Computed properties of MgNb2S4 (Pnnm)

The starting structure is a guess, made by putting other elements into another crystal's structure, and relaxing or resizing it with learned potentials.

The geometry is from r2SCAN (our DFT code, 500 eV cutoff) under symmetry constraints. Single-point runs followed with the hybrid HSE06 (VASP). Values from PBEsol (our DFT code) and the machine-learned potential MACE-MPA-0 follow a separate relaxation.

Computing times, on virtual CPUs of a shared AMD EPYC server
Method | k-points | One run
r2SCAN (our DFT code) | 4×2×7 | 60 s on 1 CPU
r2SCAN (VASP) | 4×2×7 | not given
PBEsol (our DFT code) | 4×2×7 | 34 s on 1 CPU
r2SCAN+SOC (our DFT code) | 4×2×7 | 55 s on 2 CPUs
TASK (VASP) | 4×2×7 | not given
HSE06 (VASP) | 3×1×4 | not given
HISS (our DFT code) | 3×1×4 | 61 s on 1 CPU
MACE-MPA-0 | n/a | under 1 s on 1 CPU
One run is the wall time to compute the 14-atom cell from scratch, at fixed geometry with those k-points, plus any analysis of its bands, orbitals and charges, which differs between methods.

The formation energy's elemental references include the S8 molecule.

data_MgNb2S4
_symmetry_space_group_name_H-M 'Pnnm'
_symmetry_Int_Tables_number 58
_cell_length_a 5.803
_cell_length_b 12.896
_cell_length_c 3.386
_cell_angle_alpha 90
_cell_angle_beta 90
_cell_angle_gamma 90
loop_
_atom_site_label
_atom_site_fract_x
_atom_site_fract_y
_atom_site_fract_z
Mg1 0 0 0
S1 0.6727 0.1286 0
S2 0.3261 0.6275 0
Nb1 0.0077 0.2519 0

Mg has 6 S at 2.52 to 2.57 Å; Nb has 6 S at 2.48 to 2.52 Å.

Band gap (eV): r2SCAN gives 0.62, HSE06 gives 0.94, PBEsol gives 0.42
Formation energy (eV/atom): r2SCAN gives −1.469, PBEsol gives −1.365, MACE-MPA-0 gives −1.264
Volume per atom (Å³): r2SCAN gives 18.10, PBEsol gives 17.64, MACE-MPA-0 gives 18.04
Bulk modulus (GPa): PBEsol gives 92, MACE-MPA-0 gives 89
Harmonic-mean hole mass (m_e): r2SCAN gives 0.53, PBEsol gives 0.55
Shear modulus (GPa): PBEsol gives 59, MACE-MPA-0 gives 56
Debye temperature from elasticity (K): PBEsol gives 457, MACE-MPA-0 gives 447

In r2SCAN the gap is indirect; the valence edge is mainly Nb d and S p; the conduction edge is mainly Nb d.

At 0 K, PBEsol finds no imaginary vibration at the zone centre.